Relaxed crystal structures

Co3Ni4Ga5 (P-3m1), relaxed in r2SCAN:
{"group": "P-3m1", "cell": {"a": 4.047, "c": 9.996}, "sites": [["Co", "1a", 0, 0, 0], ["Co", "2d", "1/3", "2/3", 0.0829], ["Ga", "2d", "1/3", "2/3", 0.8379], ["Ni", "2c", 0, 0, 0.2508], ["Ga", "2d", "1/3", "2/3", 0.335], ["Ni", "2d", "1/3", "2/3", 0.5866], ["Ga", "1b", 0, 0, 0.5]]}

Co3Ni4Ga5 (Pmm2), relaxed in r2SCAN:
{"group": "Pmm2", "cell": {"a": 2.909, "b": 4.011, "c": 12.128}, "sites": [["Co", "1a", 0, 0, 0.0045], ["Co", "1d", 0.5, 0.5, 0], ["Ga", "1b", 0, 0.5, 0.1651], ["Co", "1c", 0.5, 0, 0.1661], ["Ga", "1a", 0, 0, 0.3335], ["Ni", "1d", 0.5, 0.5, 0.3354], ["Ga", "1b", 0, 0.5, 0.5029], ["Ni", "1c", 0.5, 0, 0.4995], ["Ga", "1a", 0, 0, 0.6692], ["Ni", "1d", 0.5, 0.5, 0.6696], ["Ga", "1b", 0, 0.5, 0.838], ["Ni", "1c", 0.5, 0, 0.8359]]}

Co3Ni4Ga5 (P3m1), relaxed in r2SCAN:
{"group": "P3m1", "cell": {"a": 4.03, "c": 9.899}, "sites": [["Co", "1a", 0, 0, 0], ["Co", "1b", "1/3", "2/3", 0.1672], ["Co", "1c", "2/3", "1/3", 0.3389], ["Ni", "1a", 0, 0, 0.5017], ["Ni", "1a", 0, 0, 0.7532], ["Ni", "1b", "1/3", "2/3", 0.6597], ["Ni", "1c", "2/3", "1/3", 0.8429], ["Ga", "1a", 0, 0, 0.2499], ["Ga", "1b", "1/3", "2/3", 0.4157], ["Ga", "1b", "1/3", "2/3", 0.9059], ["Ga", "1c", "2/3", "1/3", 0.0881], ["Ga", "1c", "2/3", "1/3", 0.5998]]}

Co3Ni4Ga5 (P-3m1), relaxed in r2SCAN:
{"group": "P-3m1", "cell": {"a": 4.049, "c": 19.948}, "sites": [["Co", "1a", 0, 0, 0], ["Co", "2d", "1/3", "2/3", 0.0403], ["Co", "2d", "1/3", "2/3", 0.9191], ["Ga", "2c", 0, 0, 0.1226], ["Ni", "2d", "1/3", "2/3", 0.1659], ["Ga", "2d", "1/3", "2/3", 0.7923], ["Ni", "2c", 0, 0, 0.2487], ["Ga", "2d", "1/3", "2/3", 0.2909], ["Ni", "2d", "1/3", "2/3", 0.6665], ["Ga", "2c", 0, 0, 0.3745], ["Ni", "2d", "1/3", "2/3", 0.4171], ["Ga", "2d", "1/3", "2/3", 0.5418], ["Co", "1b", 0, 0, 0.5]]}

Co3Ni4ZnGa4 (P-3m1), relaxed in r2SCAN:
{"group": "P-3m1", "cell": {"a": 4.044, "c": 19.926}, "sites": [["Co", "1a", 0, 0, 0], ["Co", "2d", "1/3", "2/3", 0.0405], ["Co", "2d", "1/3", "2/3", 0.9192], ["Ga", "2c", 0, 0, 0.1229], ["Ni", "2d", "1/3", "2/3", 0.1667], ["Ga", "2d", "1/3", "2/3", 0.7924], ["Ni", "2c", 0, 0, 0.2484], ["Ga", "2d", "1/3", "2/3", 0.2935], ["Ni", "2d", "1/3", "2/3", 0.6685], ["Zn", "2c", 0, 0, 0.3745], ["Ni", "2d", "1/3", "2/3", 0.4186], ["Ga", "2d", "1/3", "2/3", 0.5441], ["Co", "1b", 0, 0, 0.5]]}

Co3Ni4ZnGa4 (P3m1), relaxed in r2SCAN:
{"group": "P3m1", "cell": {"a": 4.045, "c": 19.899}, "sites": [["Co", "1a", 0, 0, 0], ["Co", "1b", "1/3", "2/3", 0.0419], ["Co", "1c", "2/3", "1/3", 0.0788], ["Ga", "1a", 0, 0, 0.1242], ["Co", "1b", "1/3", "2/3", 0.1633], ["Zn", "1c", "2/3", "1/3", 0.2071], ["Ni", "1a", 0, 0, 0.2506], ["Ga", "1b", "1/3", "2/3", 0.2882], ["Ni", "1c", "2/3", "1/3", 0.3328], ["Ga", "1a", 0, 0, 0.3745], ["Ni", "1b", "1/3", "2/3", 0.4156], ["Ga", "1c", "2/3", "1/3", 0.4579], ["Ni", "1a", 0, 0, 0.4992], ["Ga", "1b", "1/3", "2/3", 0.5438], ["Ni", "1c", "2/3", "1/3", 0.5815], ["Zn", "1a", 0, 0, 0.6253], ["Ni", "1b", "1/3", "2/3", 0.6686], ["Ga", "1c", "2/3", "1/3", 0.7063], ["Ni", "1a", 0, 0, 0.7519], ["Ga", "1b", "1/3", "2/3", 0.7923], ["Ni", "1c", "2/3", "1/3", 0.8332], ["Ga", "1a", 0, 0, 0.8774], ["Co", "1b", "1/3", "2/3", 0.9197], ["Co", "1c", "2/3", "1/3", 0.9596]]}

Co3Ni4ZnGa4 (P4/mmm), relaxed in r2SCAN:
{"group": "P4/mmm", "cell": {"a": 4.053, "c": 17.155}, "sites": [["Co", "1a", 0, 0, 0], ["Co", "1c", 0.5, 0.5, 0], ["Co", "4i", 0, 0.5, 0.0779], ["Ga", "2g", 0, 0, 0.1648], ["Ga", "2h", 0.5, 0.5, 0.1635], ["Ni", "4i", 0, 0.5, 0.2468], ["Zn", "2g", 0, 0, 0.3322], ["Ga", "2h", 0.5, 0.5, 0.3322], ["Ni", "4i", 0, 0.5, 0.4167], ["Ga", "1b", 0, 0, 0.5], ["Ga", "1d", 0.5, 0.5, 0.5]]}

Co3Ni4ZnGa4 (Pmma), relaxed in r2SCAN:
{"group": "Pmma", "cell": {"a": 4.023, "b": 2.892, "c": 24.22}, "sites": [["Co", "2e", 0.25, 0, 0.0415], ["Ga", "2e", 0.25, 0, 0.8776], ["Ga", "2e", 0.25, 0, 0.2065], ["Ga", "2e", 0.25, 0, 0.707], ["Zn", "2e", 0.25, 0, 0.3746], ["Ga", "2e", 0.25, 0, 0.5438], ["Co", "2f", 0.25, 0.5, 0.9617], ["Co", "2f", 0.25, 0.5, 0.1229], ["Ni", "2f", 0.25, 0.5, 0.7921], ["Ni", "2f", 0.25, 0.5, 0.2881], ["Ni", "2f", 0.25, 0.5, 0.6254], ["Ni", "2f", 0.25, 0.5, 0.461]]}
